Relaxed crystal structures

CsNbO2F2 (Pc), relaxed in r2SCAN:
{"group": "Pc", "cell": {"a": 3.958, "b": 6.652, "c": 7.764, "beta": 90.34}, "sites": [["Cs", "2a", 0, 0.054, 0], ["Nb", "2a", 0.4705, 0.4987, 0.7621], ["O", "2a", 0.0103, 0.5037, 0.7447], ["O", "2a", 0.512, 0.4458, 0.9948], ["F", "2a", 0.5118, 0.2056, 0.2851], ["F", "2a", 0.5113, 0.2099, 0.7032]]}

RbNbO2F2 (Pc), relaxed in r2SCAN:
{"group": "Pc", "cell": {"a": 3.877, "b": 6.374, "c": 7.732, "beta": 90.29}, "sites": [["Rb", "2a", 0, 0.0531, 0], ["Nb", "2a", 0.484, 0.4987, 0.7566], ["O", "2a", 0.0043, 0.5113, 0.7307], ["O", "2a", 0.5043, 0.4211, 0.9832], ["F", "2a", 0.509, 0.1941, 0.2921], ["F", "2a", 0.5082, 0.2051, 0.6767]]}

Cs3TaNb2O6F6 (Pc), relaxed in r2SCAN:
{"group": "Pc", "cell": {"a": 11.826, "b": 6.664, "c": 7.737, "beta": 90.16}, "sites": [["Cs", "2a", 0, 0.0551, 0], ["Cs", "2a", 0.3321, 0.0557, -0.0044], ["Cs", "2a", 0.667, 0.0548, -0.0028], ["Nb", "2a", 0.158, 0.4983, 0.7615], ["Ta", "2a", 0.4915, 0.5006, 0.742], ["Nb", "2a", 0.8247, 0.4984, 0.7623], ["O", "2a", 0.0026, 0.5043, 0.7437], ["O", "2a", 0.3353, 0.5013, 0.7423], ["O", "2a", 0.6694, 0.5021, 0.7447], ["O", "2a", 0.1697, 0.4423, 0.994], ["O", "2a", 0.5041, 0.4518, 0.9932], ["O", "2a", 0.8367, 0.4429, 0.9949], ["F", "2a", 0.17, 0.2063, 0.2867], ["F", "2a", 0.5029, 0.2075, 0.2815], ["F", "2a", 0.8357, 0.2062, 0.2873], ["F", "2a", 0.1686, 0.2097, 0.7004], ["F", "2a", 0.5032, 0.2083, 0.7067], ["F", "2a", 0.8365, 0.2101, 0.7015]]}

Cs3TaNb2O6F6 (Pc), relaxed in r2SCAN:
{"group": "Pc", "cell": {"a": 8.659, "b": 6.664, "c": 11.066, "beta": 107.31}, "sites": [["Cs", "2a", 0, 0.0549, 0], ["Cs", "2a", 0.3344, 0.0564, 0.3343], ["Cs", "2a", 0.6652, 0.0564, 0.6671], ["Ta", "2a", 0.0026, 0.499, 0.7617], ["Nb", "2a", 0.3353, 0.4989, 0.0953], ["Nb", "2a", 0.6702, 0.4994, 0.4293], ["O", "2a", 0.164, 0.4463, 0.1619], ["O", "2a", 0.1664, 0.4966, 0.4132], ["O", "2a", 0.4989, 0.4459, 0.4946], ["O", "2a", 0.4986, 0.4971, 0.7452], ["O", "2a", 0.8308, 0.4445, 0.8285], ["O", "2a", 0.8334, 0.4976, 0.08], ["F", "2a", 0.0271, 0.2105, 0.7321], ["F", "2a", 0.3054, 0.2058, 0.5932], ["F", "2a", 0.36, 0.2089, 0.0656], ["F", "2a", 0.6384, 0.2059, 0.9269], ["F", "2a", 0.6941, 0.2095, 0.3986], ["F", "2a", 0.971, 0.2077, 0.2589]]}

CsNbO2F2 (Pc), relaxed in PBEsol:
{"group": "Pc", "cell": {"a": 3.941, "b": 6.614, "c": 7.729, "beta": 90.26}, "sites": [["Cs", "2a", 0, 0.061, 0], ["Nb", "2a", 0.4746, 0.4986, 0.7598], ["O", "2a", 0.0102, 0.5034, 0.7438], ["O", "2a", 0.5136, 0.4433, 0.9947], ["F", "2a", 0.5131, 0.2051, 0.2866], ["F", "2a", 0.5128, 0.2088, 0.7009]]}

KNbO2F2 (Ama2), relaxed in r2SCAN:
{"group": "Ama2", "cell": {"a": 7.585, "b": 12.254, "c": 4.02}, "sites": [["K", "4b", 0.25, 0.2293, 0], ["Nb", "4a", 0, 0, 0.4544], ["O", "4a", 0, 0, 0.0079], ["O", "4b", 0.25, 0.468, 0.0145], ["F", "8c", 0.0514, 0.1583, 0.5024]]}

RbNbO2F2 (Ama2), relaxed in r2SCAN:
{"group": "Ama2", "cell": {"a": 7.709, "b": 13.285, "c": 4.023}, "sites": [["Rb", "4b", 0.25, 0.194, 0], ["Nb", "4a", 0, 0, 0.4683], ["O", "4a", 0, 0, 0.0212], ["O", "4b", 0.25, 0.0116, 0.5283], ["F", "8c", 0.0099, 0.3512, 0.0143]]}

Cs5Ta2Nb3O10F10 (Pc), relaxed in r2SCAN:
{"group": "Pc", "cell": {"a": 14.109, "b": 6.665, "c": 11.055, "beta": 77.42}, "sites": [["Cs", "2a", 0, 0.0557, 0], ["Cs", "2a", 0.1998, 0.0572, 0.2009], ["Cs", "2a", 0.4001, 0.0544, 0.3998], ["Cs", "2a", 0.6006, 0.0574, 0.6002], ["Cs", "2a", 0.7991, 0.0559, 0.8007], ["Ta", "2a", 0.0018, 0.499, 0.76], ["Nb", "2a", 0.2016, 0.4993, 0.9602], ["Ta", "2a", 0.4013, 0.4992, 0.1599], ["Nb", "2a", 0.601, 0.4989, 0.3605], ["Nb", "2a", 0.8023, 0.4993, 0.5605], ["O", "2a", 0.0989, 0.4464, 0.0964], ["O", "2a", 0.2988, 0.4449, 0.2968], ["O", "2a", 0.498, 0.4464, 0.4956], ["O", "2a", 0.6997, 0.4458, 0.695], ["O", "2a", 0.8984, 0.4446, 0.8955], ["O", "2a", 0.0998, 0.4968, 0.3473], ["O", "2a", 0.2996, 0.4991, 0.5469], ["O", "2a", 0.5002, 0.4952, 0.7456], ["O", "2a", 0.699, 0.4984, 0.9457], ["O", "2a", 0.9005, 0.497, 0.1459], ["F", "2a", 0.0164, 0.2103, 0.7212], ["F", "2a", 0.2161, 0.2087, 0.9219], ["F", "2a", 0.4164, 0.2103, 0.1217], ["F", "2a", 0.6156, 0.209, 0.3209], ["F", "2a", 0.8168, 0.2093, 0.5208], ["F", "2a", 0.1834, 0.2059, 0.4726], ["F", "2a", 0.3822, 0.2076, 0.6701], ["F", "2a", 0.5835, 0.2058, 0.871], ["F", "2a", 0.7829, 0.2061, 0.071], ["F", "2a", 0.9829, 0.2078, 0.2706]]}

Cs3Nb2SbO6F6 (P2/c), relaxed in r2SCAN:
{"group": "P2/c", "cell": {"a": 8.591, "b": 6.717, "c": 10.914, "beta": 107.72}, "sites": [["Cs", "2e", 0, 0.444, 0.25], ["Cs", "4g", 0.335, 0.4427, 0.5839], ["Nb", "4g", 0.3323, 0.0005, 0.3329], ["Sb", "2a", 0, 0, 0], ["O", "2d", 0.5, 0, 0], ["O", "2f", 0.5, 0.945, 0.25], ["O", "4g", 0.1662, 0.0541, 0.4173], ["O", "4g", 0.1667, 0.0012, 0.1665], ["F", "4g", 0.0268, 0.2904, 0.9859], ["F", "4g", 0.3063, 0.2915, 0.8478], ["F", "4g", 0.3622, 0.2918, 0.3206]]}

Cs5Ta2Nb3O10F10 (I4/m), relaxed in r2SCAN:
{"group": "I4/m", "cell": {"a": 12.49, "c": 13.574}, "sites": [["Cs", "4e", 0, 0, 0.246], ["Cs", "16i", 0.1603, 0.3356, 0.1748], ["Ta", "8h", 0.2928, 0.5746, 0], ["Nb", "4c", 0, 0.5, 0], ["Nb", "8h", 0.0795, 0.7926, 0], ["O", "8h", 0.0011, 0.6553, 0], ["O", "8h", 0.0692, 0.1432, 0], ["O", "8h", 0.1556, 0.501, 0], ["O", "8h", 0.213, 0.7128, 0], ["O", "8h", 0.3566, 0.432, 0], ["F", "8g", 0, 0.5, 0.1455], ["F", "16i", 0.0775, 0.7915, 0.1462], ["F", "16i", 0.0787, 0.2073, 0.355]]}

CsNbO2F2 (I4/mcm), relaxed in r2SCAN:
{"group": "I4/mcm", "cell": {"a": 12.487, "c": 13.58}, "sites": [["Cs", "4a", 0, 0, 0.25], ["Cs", "16l", 0.1625, 0.6625, 0.1749], ["Nb", "4d", 0, 0.5, 0], ["Nb", "16k", 0.0772, 0.2072, 0], ["O", "8h", 0.2873, 0.7873, 0], ["O", "16k", 0.0012, 0.3445, 0], ["O", "16k", 0.0688, 0.8567, 0], ["F", "8g", 0, 0.5, 0.1453], ["F", "32m", 0.0782, 0.2079, 0.1458]]}

Cs5Ta2Nb3O10F10 (Cm), relaxed in r2SCAN:
{"group": "Im", "cell": {"a": 12.568, "b": 13.519, "c": 12.526, "beta": 89.95}, "sites": [["Cs", "4b", 0, 0.2477, 0], ["Cs", "4b", 0.1626, 0.1754, 0.3387], ["Cs", "4b", 0.6649, 0.1731, 0.1605], ["Cs", "4b", 0.8384, 0.1752, 0.6636], ["Cs", "4b", 0.3381, 0.1764, 0.8372], ["Ta", "2a", 0.2985, 0, 0.5734], ["Ta", "2a", 0.4318, 0, 0.2933], ["Ta", "2a", 0.7148, 0, 0.421], ["Ta", "2a", 0.5814, 0, 0.7058], ["Nb", "2a", 0.0849, 0, 0.7947], ["Nb", "2a", 0.2165, 0, 0.0825], ["Nb", "2a", 0.9313, 0, 0.2084], ["Nb", "2a", 0.8004, 0, 0.925], ["Nb", "2a", 0.0037, 0, 0.5067], ["Nb", "2a", 0.5049, 0, -0.0055], ["O", "2a", -0.0024, 0, 0.6545], ["O", "2a", 0.3395, 0, 0.0014], ["O", "2a", 0.9953, 0, 0.3425], ["O", "2a", 0.6512, 0, 0.9991], ["O", "2a", 0.0633, 0, 0.1388], ["O", "2a", 0.8515, 0, 0.0658], ["O", "2a", 0.9296, 0, 0.8549], ["O", "2a", 0.1408, 0, 0.9295], ["O", "2a", 0.153, 0, 0.5007], ["O", "2a", 0.4933, 0, 0.1555], ["O", "2a", 0.8432, 0, 0.4987], ["O", "2a", 0.4963, 0, 0.845], ["O", "2a", 0.2113, 0, 0.7124], ["O", "2a", 0.2831, 0, 0.2153], ["O", "2a", 0.7835, 0, 0.2867], ["O", "2a", 0.7091, 0, 0.7874], ["O", "2a", 0.3538, 0, 0.4322], ["O", "2a", 0.5661, 0, 0.3589], ["O", "2a", 0.6421, 0, 0.5693], ["O", "2a", 0.4298, 0, 0.6437], ["F", "4b", -0.0037, 0.1454, 0.4961], ["F", "4b", 0.4944, 0.1454, 0.0033], ["F", "4b", 0.0742, 0.1463, 0.7891], ["F", "4b", 0.2036, 0.1461, 0.0802], ["F", "4b", 0.9169, 0.146, 0.2047], ["F", "4b", 0.7886, 0.1463, 0.9206], ["F", "4b", 0.573, 0.1458, 0.7095], ["F", "4b", 0.2889, 0.1454, 0.5783], ["F", "4b", 0.4181, 0.145, 0.2943], ["F", "4b", 0.7046, 0.1456, 0.4222]]}
